Relaxed surfaces of CsZnAlF6 (Imma)

Miller indices refer to the conventional cell with roughly a = 6.9 Å, b = 7.2 Å, c = 10.0 Å. A slab's termination, or an adsorbate's site, needn't be the most stable one. Unless it was free, the lattice is the bulk crystal's, which may come from another functional.

A (011) slab (4 Al, 4 Cs, 24 F and 4 Zn atoms), relaxed in r2SCAN+rVV10 with the first 15 atoms held:
36
Lattice="7.0534 0 0 3.5267 6.1887 0 0 0 28.3043" pbc="T T F"
F 5.559 3.268 12.098
F 8.548 3.268 12.098
F 7.053 5.728 12.292
Cs 3.527 6.028 12.507
Zn 7.053 4.01 13.276
Cs 3.527 1.992 14.045
F 7.053 2.292 14.259
F 5.559 4.752 14.453
F 8.548 4.752 14.453
F 1.494 0.564 15.882
F 5.559 0.564 15.882
F 3.527 4.646 15.941
Zn 7.053 1.918 16.203
Al 5.29 5.013 16.203
Al 8.817 5.013 16.203
Cs 7.053 0.316 8.327
F 1.94 2.704 8.603
F 5.113 2.704 8.603
F 5.612 4.813 9.984
F 8.495 4.813 9.984
F 7.053 2.613 10.221
Al 1.77 3.035 10.288
Al 5.284 3.035 10.288
Zn 7.053 6.098 10.441
F 2.104 1.267 10.649
F 4.95 1.267 10.649
F 3.527 3.467 10.58
F 7.053 5.373 16.442
F 5.549 3.255 16.508
F 8.558 3.255 16.508
F 5.028 5.249 17.951
F 9.079 5.249 17.951
F 7.053 1.522 18.224
Cs 3.527 2.344 18.577
Zn 3.527 6.007 18.985
F 3.527 4.873 20.378

A (100) slab (6 Al, 6 Cs, 36 F and 6 Zn atoms), relaxed in r2SCAN+rVV10:
54
Lattice="7.1961 0 0 0 10.0706 0 0 0 27.4982" pbc="T T F"
F 4.142 1.381 8.109
F 6.652 1.381 8.109
Al 5.397 2.446 8.601
F 4.179 3.755 8.777
F 6.615 3.755 8.777
Cs 1.799 1.315 9.916
F 1.799 4.539 9.936
F 5.397 5.924 10.126
Zn 3.656 5.006 10.24
Zn 7.138 5.006 10.24
F 1.799 7.921 10.208
F 5.397 1.962 10.301
Cs 5.397 8.933 10.262
F 4.125 3.707 11.688
F 6.669 3.707 11.688
F 0.505 6.244 11.708
F 3.093 6.244 11.708
Al 1.799 7.522 11.908
Al 5.397 2.474 12.033
F 4.11 1.284 12.306
F 6.684 1.284 12.306
F 0.497 8.719 12.262
F 3.101 8.719 12.262
F 1.799 0.796 13.749
F 5.397 3.028 13.749
Cs 1.799 3.815 13.749
Cs 5.397 6.331 13.749
F 1.799 7.067 13.749
F 5.397 9.254 13.749
Zn 0.036 10.007 13.749
Zn 3.562 10.007 13.749
F 4.11 1.284 15.193
F 6.684 1.284 15.193
F 0.497 8.719 15.236
F 3.101 8.719 15.236
Al 5.397 2.474 15.466
Al 1.799 7.522 15.59
F 4.125 3.707 15.81
F 6.669 3.707 15.81
F 0.505 6.244 15.79
F 3.093 6.244 15.79
F 5.397 1.962 17.197
Cs 5.397 8.933 17.236
Zn 3.656 5.006 17.258
Zn 7.138 5.006 17.258
F 1.799 7.921 17.29
F 5.397 5.924 17.372
Cs 1.799 1.315 17.582
F 1.799 4.539 17.563
F 4.179 3.755 18.722
F 6.615 3.755 18.722
Al 5.397 2.446 18.897
F 4.142 1.381 19.389
F 6.652 1.381 19.389

A (101) slab (8 Al, 8 Cs, 48 F and 8 Zn atoms), relaxed in r2SCAN+rVV10 with the first 28 atoms held:
72
Lattice="7.1231 0 0 -0.1468 12.4211 0 0 0 27.9347" pbc="T T F"
Zn 3.492 2.044 12.265
Zn 1.675 5.149 12.265
Al 5.236 5.149 12.265
Zn 6.98 8.255 12.265
Al 1.601 11.36 12.265
Zn 5.163 11.36 12.265
F 2 3.255 12.738
F 4.877 3.464 12.749
F 3.591 5.661 12.749
F 5.488 9.465 12.738
F 1.242 9.675 12.749
F -0.044 11.872 12.749
F 5.791 5.474 13.967
F 2.156 11.684 13.967
F 3.587 1.49 14.228
F 1.238 5.504 14.228
F -0.048 7.7 14.228
F 4.726 11.714 14.228
Cs 6.992 2.008 14.468
Cs 3.357 8.218 14.468
Al 6.982 6.171 15.153
Al 3.348 12.382 15.153
Cs 3.485 4.124 15.839
Cs 6.973 10.335 15.839
F 2.116 0.628 16.079
F 6.889 4.642 16.079
F 5.604 6.839 16.079
F 3.255 10.853 16.079
F 2.915 4.784 8.049
F 5.683 9.661 8.262
F 0.117 11.845 8.42
F 5.004 3.409 8.608
F 1.255 9.492 8.551
Cs 3.292 11.951 8.668
Cs 0.232 6.439 8.81
Al 6.969 10.322 9.263
Al 3.599 4.024 9.408
Cs 7.097 1.866 10.1
F 3.244 2.471 10.146
Cs 3.631 8.397 10.22
F 5.658 11.137 10.322
F 2.189 4.705 10.351
F 6.79 8.849 10.375
F 4.653 4.934 10.526
F 1.076 11.018 10.582
F 1.341 7.02 11.732
F 2.12 0.634 11.816
F 4.98 0.871 11.843
F 6.868 4.623 11.76
F 5.609 6.828 11.806
F 3.264 10.865 11.796
F 4.727 0.745 16.306
F 1.08 6.735 16.335
F 1.952 8.868 17.004
F 3.317 6.715 17.51
F 4.743 9.085 17.811
F 6.824 0.464 17.866
F 1.206 2.815 17.854
Zn 1.67 0.897 18.023
Al 5.109 0.928 18.023
F 5.642 2.609 18.041
Zn 5.223 7.218 18.012
Al 1.674 7.351 18.005
Zn -0.044 4.288 18.063
Zn 3.137 10.106 18.095
F -0.021 7.838 18.352
F 3.505 1.496 18.511
F 1.822 11.467 18.492
F 5.602 5.389 18.56
F 1.294 5.676 18.618
F 4.576 11.754 18.574
F 2.426 8.306 19.287

A (110) slab (12 Al, 12 Cs, 72 F and 12 Zn atoms), relaxed in r2SCAN+rVV10:
108
Lattice="10.0765 0 0 0 10.0706 0 0 0 31.4917" pbc="T T F"
F 1.28 0.995 8.202
Cs 1.573 3.888 8.324
F 9.477 8.476 8.269
F 1.554 6.853 8.482
F 4.062 1.691 8.715
F 9.193 5.932 8.849
F 4.479 4.187 8.889
Zn 2.446 0.25 9.396
Al 0.186 7.446 9.376
F 6.749 3.457 9.497
Al 5.079 2.743 9.624
Zn 7.971 4.95 9.888
Cs 8.854 0.756 9.979
F 1.136 8.85 10.136
F 5.869 1.373 10.434
F 3.818 9.466 10.385
F 8.798 7.842 10.591
F 2.014 1.717 10.721
Cs 3.758 6.537 10.679
F 0.74 6.421 10.798
F 9.185 3.94 10.939
F 6.879 6.118 10.94
F 4.24 3.119 11.142
F 6.418 8.623 11.19
F 1.913 4.075 11.516
Zn 5.101 10.038 11.804
Al 7.633 7.53 11.912
Al 2.708 2.587 12.1
Zn 0.258 5.073 12.177
F 3.56 1.095 12.6
F 8.758 6.326 12.641
F 8.305 8.867 12.884
F 6.262 0.83 13.127
F 1.252 2.143 13.092
F 4.408 8.584 13.147
Cs 1.271 8.895 13.17
F 6.484 7.073 13.254
Cs 6.502 3.799 13.449
F 3.439 3.46 13.463
F 1.439 5.904 13.526
F 8.949 1.499 13.744
F 9.562 3.944 13.668
F 4.209 6.126 13.792
Zn 7.605 0.085 14.349
Al 5.152 7.523 14.407
Al 0.145 2.508 14.501
Zn 2.761 4.963 14.651
F 6.097 8.912 15.04
F 0.818 1.074 15.323
F 1.408 3.532 15.269
F 3.8 7.937 15.556
F 8.857 9.268 15.554
Cs 3.898 1.219 15.707
F 5.926 6.466 15.655
F 7.022 1.431 15.837
Cs 9.05 6.254 15.785
F 9.149 2.902 15.936
F 4.092 4.232 15.938
F 2.054 6.11 16.168
F 1.464 8.568 16.222
F 6.852 3.877 16.452
Zn 0.111 9.998 16.84
Al 2.727 7.543 16.99
Al 7.796 2.488 17.084
Zn 5.343 5.12 17.143
F 8.74 1.091 17.699
F 4 6.535 17.747
F 3.386 8.98 17.824
F 1.433 0.869 17.965
F 9.51 8.495 18.029
Cs 6.447 8.835 18.042
F 6.465 2.038 18.238
F 8.541 3.548 18.345
Cs 1.601 3.86 18.321
F 6.686 5.865 18.365
F 1.62 7.179 18.4
F 4.643 3.832 18.607
F 4.19 1.29 18.851
F 9.389 6.131 18.892
Zn 2.614 0.038 19.314
Al 0.164 7.623 19.391
Al 5.316 2.495 19.579
Zn 7.848 5.002 19.688
F 0.959 9.11 19.975
F 6.53 3.588 20.302
F 8.709 8.155 20.35
F 6.069 1.083 20.552
F 3.763 8.975 20.553
F 2.132 1.385 20.694
Cs 9.191 1.502 20.812
F 0.858 6.752 20.77
F 4.15 2.807 20.901
F 9.13 4.431 21.106
F 7.08 6.408 21.058
F 1.736 3.814 21.356
Cs 4.094 5.791 21.512
Zn 4.978 9.985 21.604
Al 7.87 7.779 21.867
F 6.2 8.493 21.995
Al 2.686 2.411 22.115
Zn 0.426 5.286 22.096
F 3.755 0.897 22.642
F 8.47 9.223 22.603
F 8.886 6.727 22.777
F 1.319 1.818 23.01
F 3.471 3.441 23.223
Cs 1.299 8.924 23.168
F 1.592 6.031 23.29

A (011) slab (6 Al, 6 Cs, 36 F and 6 Zn atoms), relaxed in r2SCAN+rVV10 with the first 23 atoms held:
54
Lattice="7.0534 0 0 3.5267 6.1887 0 0 0 34.1593" pbc="T T F"
Zn 7.053 4.01 13.276
Cs 3.527 1.992 14.045
F 7.053 2.292 14.259
F 5.559 4.752 14.453
F 8.548 4.752 14.453
F 1.494 0.564 15.882
F 5.559 0.564 15.882
F 3.527 4.646 15.941
Zn 7.053 1.918 16.203
Al 5.29 5.013 16.203
Al 8.817 5.013 16.203
F 5.559 3.273 16.524
F 8.548 3.273 16.524
F 7.053 5.379 16.465
F 5.021 5.273 17.953
F 9.086 5.273 17.953
F 7.053 1.544 18.147
Cs 3.527 1.844 18.361
Zn 3.527 6.015 19.131
Cs 7.053 3.997 19.9
F 3.527 4.297 20.114
F 1.494 0.569 20.308
F 5.559 0.569 20.308
Cs 7.053 0.37 8.329
F 1.881 2.742 8.588
F 5.173 2.742 8.588
F 5.648 4.901 9.952
F 8.459 4.901 9.952
F 7.053 2.677 10.286
Al 5.285 3.122 10.263
Al 8.822 3.122 10.263
F 3.527 3.583 10.455
Zn 7.053 6.158 10.564
F 2.128 1.369 10.705
F 4.925 1.369 10.705
F 5.484 3.453 12.05
F 8.623 3.453 12.05
F 7.053 5.798 12.449
Cs 3.527 6.032 12.527
F 3.527 0.441 21.835
F 2.07 2.563 21.76
F 4.983 2.563 21.76
Al 1.745 0.827 22.058
Al 5.308 0.827 22.058
Zn 3.527 3.934 22.078
F 7.053 1.224 22.275
F 5.013 5.264 22.365
F 9.093 5.264 22.365
F 1.995 1.063 23.811
F 5.058 1.063 23.811
F 3.527 3.517 24.101
Cs 7.053 4.331 24.432
Zn 3.527 1.794 24.823
F 3.527 0.64 26.203
